Relaxed surfaces of FeLiAs (P4/nmm)

Miller indices refer to the conventional cell with roughly a = 3.8 Å, c = 6.4 Å. A slab's termination, or an adsorbate's site, needn't be the most stable one. Unless it was free, the lattice is the bulk crystal's, which may come from another functional.

A (001) slab (8 As, 8 Fe and 8 Li atoms), relaxed in r2SCAN:
24
Lattice="5.3531 0 0 0 5.5748 0 0 0 24.7923" pbc="T T F"
Li 0 1.394 7.186
Li 2.677 4.181 7.186
As 2.677 1.394 7.716
As 0 4.181 7.716
Fe 1.338 0 9.235
Fe 4.015 0 9.235
Fe 1.338 2.787 9.235
Fe 4.015 2.787 9.235
As 0 1.394 10.734
As 2.677 4.181 10.734
Li 2.677 1.394 11.396
Li 0 4.181 11.396
Li 0 1.394 13.396
Li 2.677 4.181 13.396
As 2.677 1.394 14.058
As 0 4.181 14.058
Fe 1.338 0 15.557
Fe 4.015 0 15.557
Fe 1.338 2.787 15.557
Fe 4.015 2.787 15.557
As 0 1.394 17.076
As 2.677 4.181 17.076
Li 2.677 1.394 17.606
Li 0 4.181 17.606
